Relaxed surfaces of ZrRh (Pm-3m)

Miller indices refer to the conventional cell with roughly a = 3.3 Å. A slab's termination, or an adsorbate's site, needn't be the most stable one. Unless it was free, the lattice is the bulk crystal's, which may come from another functional.

A (110) slab (7 Rh and 7 Zr atoms), relaxed in r2SCAN:
14
Lattice="3.2808 0 0 0 4.6398 0 0 0 28.9194" pbc="T T F"
Zr 0 2.32 7.462
Rh 1.64 0 7.751
Zr 0 0 9.829
Rh 1.64 2.32 9.773
Rh 1.64 0 12.14
Zr 0 2.32 12.159
Zr 0 0 14.46
Rh 1.64 2.32 14.46
Rh 1.64 0 16.78
Zr 0 2.32 16.761
Zr 0 0 19.091
Rh 1.64 2.32 19.146
Rh 1.64 0 21.168
Zr 0 2.32 21.458

A (211) slab (12 Rh and 12 Zr atoms), relaxed in r2SCAN with the first 8 atoms held:
24
Lattice="4.6398 0 0 0 5.6826 0 0 0 29.7334" pbc="T T F"
Zr 0 0 12.858
Rh 0 2.841 12.858
Rh 2.32 0.947 14.197
Zr 2.32 3.788 14.197
Zr 0 1.894 15.536
Rh 0 4.735 15.536
Zr 2.32 0 16.876
Rh 2.32 2.841 16.876
Zr 0 2.036 7.586
Rh 0 4.861 7.776
Zr 2.32 5.65 8.685
Rh 2.32 2.708 8.907
Rh 0 1.123 10.164
Zr 0 3.903 10.167
Rh 2.32 4.873 11.397
Zr 2.32 1.952 11.506
Zr 0 3.731 18.228
Rh 0 0.81 18.336
Zr 2.32 1.78 19.566
Rh 2.32 4.559 19.569
Rh 0 2.974 20.826
Zr 0 0.033 21.048
Rh 2.32 0.821 21.957
Zr 2.32 3.647 22.148

A (320) slab (30 Rh and 30 Zr atoms), relaxed in r2SCAN:
60
Lattice="6.5617 0 0 0 11.8293 0 0 0 28.6491" pbc="T T F"
Rh 1.64 0.075 7.628
Zr 0.029 2.112 8.006
Zr 3.252 2.112 8.006
Rh 4.921 4.154 8.729
Rh 1.64 4.167 8.789
Zr -0.001 6.409 8.879
Zr 3.281 6.409 8.879
Zr 0.003 10.825 9.44
Zr 3.278 10.825 9.44
Rh 1.64 8.478 9.505
Rh 4.921 8.552 9.606
Rh 4.921 1.137 9.904
Rh 1.64 1.449 10.177
Zr 3.307 3.669 10.813
Zr 6.535 3.669 10.813
Rh 1.64 5.973 11.203
Rh 4.921 5.981 11.201
Rh 1.64 10.651 11.641
Zr 0.027 8.281 11.655
Zr 3.254 8.281 11.655
Rh 4.921 10.49 12.001
Zr 3.298 0.85 12.352
Zr 6.545 0.85 12.352
Rh 1.64 3.105 12.936
Rh 4.921 3.354 13.06
Zr 0.007 5.533 13.491
Zr 3.274 5.533 13.491
Rh 4.921 7.763 13.924
Rh 1.64 7.727 14.043
Zr 0 10.009 14.325
Zr 3.281 10.009 14.325
Rh 4.921 0.463 14.607
Rh 1.64 0.427 14.725
Zr 3.288 2.657 15.158
Zr 6.555 2.657 15.158
Rh 1.64 4.836 15.589
Rh 4.921 5.085 15.713
Zr 0.017 7.34 16.297
Zr 3.264 7.34 16.297
Rh 1.64 9.529 16.648
Rh 4.921 9.367 17.008
Zr 3.307 11.738 16.994
Zr 6.535 11.738 16.994
Rh 1.64 2.209 17.448
Rh 4.921 2.216 17.446
Zr 0.026 4.52 17.836
Zr 3.254 4.52 17.836
Rh 4.921 6.74 18.472
Rh 1.64 7.052 18.745
Rh 1.64 11.467 19.043
Rh 4.921 11.541 19.144
Zr 3.284 9.194 19.209
Zr 6.559 9.194 19.209
Zr 0.001 1.781 19.77
Zr 3.28 1.781 19.77
Rh 1.64 4.036 19.92
Rh 4.921 4.023 19.86
Zr 3.31 6.077 20.643
Zr 6.533 6.077 20.643
Rh 4.921 8.115 21.021

A (320) slab (42 Rh and 42 Zr atoms), relaxed in r2SCAN:
84
Lattice="6.5617 0 0 0 11.8293 0 0 0 34.1088" pbc="T T F"
Rh 1.64 0.279 7.679
Zr 0.035 2.336 8.041
Zr 3.246 2.336 8.041
Rh 4.921 4.345 8.742
Rh 1.64 4.347 8.848
Zr 0 6.561 8.827
Zr 3.281 6.561 8.827
Rh 1.64 8.7 9.456
Rh 4.921 8.806 9.505
Zr 0.005 11.081 9.501
Zr 3.276 11.081 9.501
Rh 4.921 1.388 9.941
Rh 1.64 1.662 10.254
Zr 3.326 3.889 10.884
Zr 6.516 3.889 10.884
Rh 4.921 6.26 11.053
Rh 1.64 6.116 11.26
Zr 0.028 8.436 11.54
Zr 3.253 8.436 11.54
Rh 1.64 10.831 11.765
Rh 4.921 10.745 11.951
Zr 3.311 1.117 12.422
Zr 6.532 1.117 12.422
Rh 1.64 3.394 13.055
Rh 4.921 3.309 13.256
Zr 3.341 5.661 13.509
Zr 6.502 5.661 13.509
Rh 4.921 8.055 13.688
Rh 1.64 7.873 13.913
Zr 0.025 10.197 14.227
Zr 3.256 10.197 14.227
Rh 1.64 0.561 14.633
Rh 4.921 0.601 14.79
Zr 0.044 2.805 15.334
Zr 3.237 2.805 15.334
Rh 1.64 5.197 15.626
Rh 4.921 4.919 15.918
Zr 3.357 7.35 16.102
Zr 6.485 7.35 16.102
Rh 4.921 9.743 16.351
Rh 1.64 9.596 16.551
Zr 0 0 17.054
Zr 3.281 0 17.054
Rh 4.921 2.233 17.557
Rh 1.64 2.086 17.758
Zr 0.077 4.48 18.006
Zr 3.204 4.48 18.006
Rh 1.64 6.91 18.19
Rh 4.921 6.632 18.482
Zr 3.325 9.024 18.775
Zr 6.517 9.024 18.775
Rh 1.64 11.228 19.319
Rh 4.921 11.268 19.476
Zr 3.306 1.632 19.882
Zr 6.537 1.632 19.882
Rh 4.921 3.956 20.196
Rh 1.64 3.774 20.421
Zr 0.06 6.168 20.6
Zr 3.221 6.168 20.6
Rh 1.64 8.521 20.852
Rh 4.921 8.435 21.054
Zr 0.03 10.713 21.687
Zr 3.251 10.713 21.687
Rh 1.64 1.084 22.157
Rh 4.921 0.998 22.343
Zr 3.309 3.394 22.569
Zr 6.534 3.394 22.569
Rh 4.921 5.713 22.849
Rh 1.64 5.569 23.056
Zr 0.045 7.941 23.225
Zr 3.235 7.941 23.225
Rh 4.921 10.168 23.854
Rh 1.64 10.442 24.168
Zr 3.286 0.749 24.608
Zr 6.556 0.749 24.608
Rh 1.64 3.023 24.604
Rh 4.921 3.129 24.653
Zr 0 5.269 25.282
Zr 3.281 5.269 25.282
Rh 4.921 7.482 25.261
Rh 1.64 7.485 25.367
Zr 3.316 9.493 26.068
Zr 6.526 9.493 26.068
Rh 4.921 11.551 26.429

A (320) slab (30 Rh and 30 Zr atoms), relaxed in r2SCAN:
60
Lattice="3.2808 0 0 0 23.6585 0 0 0 28.6491" pbc="T T F"
Zr 0 0.581 7.452
Rh 1.64 2.546 8.229
Rh 1.64 14.607 8.225
Zr 0 4.8 8.411
Zr 0 16.639 8.471
Zr 0 20.88 8.964
Rh 1.64 18.698 9.147
Rh 1.64 6.954 9.171
Rh 1.64 23.091 9.209
Zr 0 9.268 9.369
Rh 1.64 11.329 10.123
Zr 0 13.617 10.06
Zr 0 1.977 10.287
Rh 1.64 4.274 10.681
Rh 1.64 16.035 10.715
Zr 0 6.533 11.209
Zr 0 18.357 11.252
Rh 1.64 20.737 11.346
Rh 1.64 8.793 11.671
Zr 0 22.884 11.68
Zr 0 11.05 12.258
Rh 1.64 13.397 12.384
Rh 1.64 1.566 12.527
Zr 0 15.462 12.944
Zr 0 3.748 12.978
Rh 1.64 6.017 13.393
Rh 1.64 17.733 13.444
Zr 0 20.153 13.786
Rh 1.64 22.428 13.919
Zr 0 8.255 14.004
Zr 0 0.845 14.645
Rh 1.64 10.33 14.73
Zr 0 12.605 14.863
Rh 1.64 15.025 15.205
Rh 1.64 3.082 15.256
Zr 0 5.351 15.671
Zr 0 17.296 15.705
Rh 1.64 7.534 16.122
Rh 1.64 19.361 16.265
Zr 0 21.708 16.392
Rh 1.64 0.307 16.978
Zr 0 9.874 16.969
Rh 1.64 12.02 17.303
Zr 0 2.566 17.441
Zr 0 14.401 17.397
Rh 1.64 16.723 17.934
Rh 1.64 4.825 17.968
Zr 0 7.123 18.362
Rh 1.64 21.429 18.526
Zr 0 19.141 18.589
Zr 0 23.49 19.28
Rh 1.64 9.667 19.44
Rh 1.64 2.145 19.478
Rh 1.64 14.06 19.503
Zr 0 11.878 19.685
Zr 0 4.299 20.238
Zr 0 16.119 20.178
Rh 1.64 6.553 20.42
Rh 1.64 18.151 20.424
Zr 0 8.518 21.198

A (320) slab (15 Rh and 15 Zr atoms), relaxed in r2SCAN with the first 12 atoms held:
30
Lattice="3.2808 0 0 0 11.8293 0 0 0 28.1942" pbc="T T F"
Rh 1.64 8.644 11.595
Zr 0 10.919 12.05
Rh 1.64 1.365 12.505
Zr 0 3.64 12.96
Rh 1.64 5.915 13.415
Zr 0 8.189 13.87
Rh 1.64 10.464 14.325
Zr 0 0.91 14.78
Rh 1.64 3.185 15.235
Zr 0 5.46 15.689
Rh 1.64 7.735 16.144
Zr 0 10.009 16.599
Zr 0 0.276 7.573
Rh 1.64 2.267 8.261
Zr 0 4.513 8.405
Rh 1.64 6.663 9.116
Zr 0 8.945 9.19
Rh 1.64 11.106 9.462
Zr 0 1.74 10.336
Rh 1.64 4.075 10.674
Zr 0 6.346 11.177
Rh 1.64 0.42 17.072
Zr 0 2.717 17.438
Rh 1.64 5.042 17.947
Zr 0 7.368 18.592
Rh 1.64 9.689 18.666
Zr 0 0.012 19.387
Rh 1.64 2.241 19.482
Zr 0 4.374 20.2
Rh 1.64 6.411 20.451

A (221) slab (28 Rh and 28 Zr atoms), relaxed in r2SCAN with the first 26 atoms held:
56
Lattice="7.3362 0 0 -2.9345 8.8034 0 0 0 30.3106" pbc="T T F"
Zr 4.402 3.913 11.874
Zr 2.934 8.314 11.874
Rh -0.734 2.201 12.421
Rh -2.201 6.603 12.421
Zr 1.467 0.489 12.968
Zr 0 4.891 12.968
Rh 2.201 3.179 13.515
Rh 0.734 7.581 13.515
Zr 4.402 1.467 14.062
Zr 2.934 5.869 14.062
Rh 5.135 4.157 14.608
Rh 3.668 8.559 14.608
Zr 0 2.445 15.155
Zr -1.467 6.847 15.155
Rh 2.201 0.734 15.702
Rh 0.734 5.135 15.702
Zr 2.934 3.424 16.249
Zr 1.467 7.825 16.249
Rh 5.135 1.712 16.796
Rh 3.668 6.113 16.796
Zr 0 0 17.343
Zr -1.467 4.402 17.343
Rh 0.734 2.69 17.889
Rh -0.734 7.092 17.889
Zr 2.934 0.978 18.436
Zr 1.467 5.38 18.436
Zr -2.922 8.798 7.724
Rh 0.894 2.466 8.335
Rh -0.726 7.302 8.345
Zr 3.075 0.967 8.54
Zr 1.356 5.358 8.571
Rh 2.32 8.029 9.212
Rh 3.537 3.69 9.345
Zr 5.881 2.17 9.56
Zr 4.45 6.204 9.567
Rh 0.539 0.184 10.283
Rh -0.566 4.698 10.386
Zr 1.496 2.856 10.801
Zr -0.024 7.41 10.776
Rh 3.842 1.197 11.178
Rh 2.182 5.68 11.253
Rh 3.687 3.613 19.058
Rh 2.027 8.095 19.133
Zr 5.893 1.882 19.534
Zr 4.373 6.437 19.51
Rh -0.901 4.594 19.925
Rh 0.928 0.305 20.028
Zr 1.419 3.088 20.744
Zr -0.012 7.123 20.751
Rh 2.332 5.602 20.966
Rh 3.549 1.264 21.098
Zr 4.513 3.934 21.74
Zr 2.794 8.325 21.771
Rh 6.595 1.991 21.965
Rh 4.975 6.827 21.975
Zr 1.454 0.494 22.586
